Relaxed structures: P21/c LaTaO4(100) on Fd-3m Si(110)

1 cell of LaTaO4(100) on 2 of Si(110), with [010] along [001]; the film is strained by −1.5% and −2.3% in the plane and +1.9% along its normal. The learned potential PET-MAD placed the film on the substrate, for up to three pairs of terminations. DFT then relaxed up to 6 Å on each side of the interface, with the rest of the substrate held and the rest of the film rigid, and the same atoms of each slab alone.

The interface (4 H, 12 La, 48 O, 48 Si and 12 Ta atoms), relaxed in r2SCAN+rVV10:
124
Lattice="0 5.431 0 -7.6806 0 0 0 0 60.48" pbc="T T F"
H -7.673 2.223 7.665
H -3.832 2.223 7.665
H -5.749 4.58 7.664
H -1.909 4.58 7.664
Si -5.753 0.02 8.88
Si -1.913 0.02 8.88
Si -7.672 1.355 8.881
Si -3.832 1.355 8.881
Si -7.675 2.723 10.781
Si -3.835 2.723 10.781
Si -5.754 4.077 10.779
Si -1.914 4.077 10.779
Si -5.758 0.004 12.694
Si -1.918 0.004 12.694
Si -7.677 1.359 12.693
Si -3.836 1.359 12.693
Si -3.84 2.716 14.608
Si 0 2.716 14.608
Si -5.76 4.073 14.608
Si -1.92 4.073 14.608
Si -5.76 0 16.528
Si -1.92 0 16.528
Si -3.84 1.358 16.528
Si 0 1.358 16.528
Si -3.84 2.716 18.448
Si 0 2.716 18.448
Si -5.76 4.073 18.448
Si -1.92 4.073 18.448
Si -5.76 0 20.368
Si -1.92 0 20.368
Si -3.84 1.358 20.368
Si 0 1.358 20.368
Si -3.84 2.716 22.288
Si 0 2.716 22.288
Si -5.76 4.073 22.288
Si -1.92 4.073 22.288
Si -5.76 0 24.208
Si -1.92 0 24.208
Si -3.84 1.358 24.208
Si 0 1.358 24.208
Si -3.842 2.692 26.114
Si -0.002 2.774 26.07
Si -5.736 4.086 26.171
Si -1.948 4.087 26.169
Si 0 1.365 27.895
Si -3.846 1.362 28.035
Si -5.803 0.009 28.138
Si -1.882 0.011 28.135
Si -3.852 2.896 29.779
Si -7.674 2.374 29.947
Si -5.949 3.915 29.973
Si -1.742 3.901 29.954
La -3.852 0.457 31.405
O -1.714 4.548 31.578
O -5.986 4.557 31.6
O -2.158 1.82 32.382
O -5.474 1.836 32.542
La -0.007 0.724 32.589
O -3.852 4.091 33.224
O -0.003 3.14 33.404
Ta -2.023 3.4 33.376
Ta -5.694 3.436 33.455
O -1.543 5.096 34.442
O -6.159 5.242 34.387
O -2.397 2.411 34.936
O -5.393 2.644 35.175
O -3.913 0.28 35.968
Ta -5.844 0.85 35.995
Ta -2.036 0.772 35.985
O -0.072 1.271 36.014
O -2.174 2.076 37.341
O -6.037 4.925 37.325
La -0.125 3.383 37.421
La -3.961 3.627 37.428
O -5.714 2.06 37.659
O -1.879 4.951 37.66
O -0.261 2.235 39.494
O -4.091 4.778 39.489
La -2.01 0.667 39.729
La -5.848 0.916 39.736
O -3.796 2.223 39.816
O -7.611 4.798 39.819
O -5.926 3.012 41.142
Ta -0.18 3.419 41.128
Ta -4.013 3.595 41.133
O -2.079 4.006 41.126
O -0.76 1.679 41.964
O -4.582 5.341 41.956
O -3.727 2.62 42.799
O -7.591 4.393 42.802
O -2.408 0.291 43.636
Ta -0.475 0.703 43.632
Ta -4.307 0.879 43.635
O -6.242 1.275 43.628
O -4.551 4.925 44.936
O -0.688 2.076 44.952
La -6.32 3.383 45.032
La -2.475 3.627 45.039
O -4.227 2.06 45.27
O -0.393 4.951 45.271
O -6.455 2.235 47.105
O -2.605 4.778 47.1
La -0.523 0.667 47.34
La -4.362 0.916 47.347
O -2.309 2.223 47.427
O -6.125 4.798 47.43
O -4.446 2.997 48.748
Ta -6.397 3.397 48.731
Ta -2.557 3.618 48.734
O -0.604 4.017 48.738
O -6.98 1.675 49.576
O -3.138 5.343 49.571
O -2.232 2.629 50.395
O -6.078 4.386 50.399
O -0.981 0.296 51.226
O -4.821 1.288 51.225
Ta -6.743 0.688 51.305
Ta -2.903 0.895 51.305
La -4.929 3.403 52.388
La -1.086 3.611 52.39
O -6.955 2.164 52.482
O -3.116 4.849 52.477
O -2.827 2.095 52.835
O -6.67 4.92 52.837

The strained slab of P21/c LaTaO4(100) alone (12 La, 48 O and 12 Ta atoms), relaxed in r2SCAN+rVV10:
72
Lattice="0 5.431 0 -7.6806 0 0 0 0 34.56" pbc="T T F"
O -1.672 2.191 6.821
O -5.512 4.8 6.818
O -5.214 2.128 7.175
O -1.374 4.864 7.177
La -3.415 0.67 7.272
La -7.252 0.889 7.272
O -7.353 3.002 8.436
Ta -1.597 3.385 8.354
Ta -5.436 3.606 8.355
O -3.512 3.991 8.437
O -2.245 1.658 9.265
O -6.078 5.336 9.26
O -5.192 2.616 10.083
O -1.353 4.374 10.087
O -3.879 0.268 10.906
Ta -1.923 0.668 10.931
Ta -5.765 0.89 10.932
O -0.038 1.294 10.895
O -2.172 2.065 12.239
O -6.036 4.914 12.224
La -0.123 3.372 12.32
La -3.959 3.616 12.326
O -5.712 2.049 12.558
O -1.877 4.94 12.559
O -0.259 2.224 14.393
O -4.09 4.767 14.387
La -2.008 0.656 14.627
La -5.846 0.905 14.635
O -3.794 2.212 14.715
O -7.609 4.787 14.718
O -5.924 3.002 16.04
Ta -0.178 3.408 16.027
Ta -4.011 3.584 16.032
O -2.077 3.995 16.025
O -0.758 1.668 16.863
O -4.58 5.33 16.854
O -3.725 2.609 17.698
O -7.589 4.382 17.701
O -2.406 0.28 18.535
Ta -0.473 0.693 18.531
Ta -4.305 0.869 18.534
O -6.24 1.264 18.527
O -4.549 4.914 19.835
O -0.686 2.065 19.85
La -6.318 3.372 19.931
La -2.473 3.616 19.937
O -4.225 2.049 20.169
O -0.391 4.94 20.17
O -6.453 2.224 22.004
O -2.603 4.767 21.999
La -0.521 0.656 22.238
La -4.36 0.905 22.246
O -2.307 2.212 22.326
O -6.123 4.787 22.329
O -4.444 2.986 23.646
Ta -6.395 3.387 23.63
Ta -2.555 3.607 23.633
O -0.602 4.006 23.636
O -6.978 1.665 24.474
O -3.136 5.332 24.47
O -2.23 2.618 25.294
O -6.076 4.375 25.297
O -0.979 0.285 26.125
O -4.819 1.277 26.123
Ta -6.741 0.677 26.203
Ta -2.901 0.884 26.204
La -4.927 3.392 27.287
La -1.084 3.6 27.288
O -6.953 2.153 27.381
O -3.114 4.838 27.376
O -2.825 2.084 27.733
O -6.668 4.91 27.736
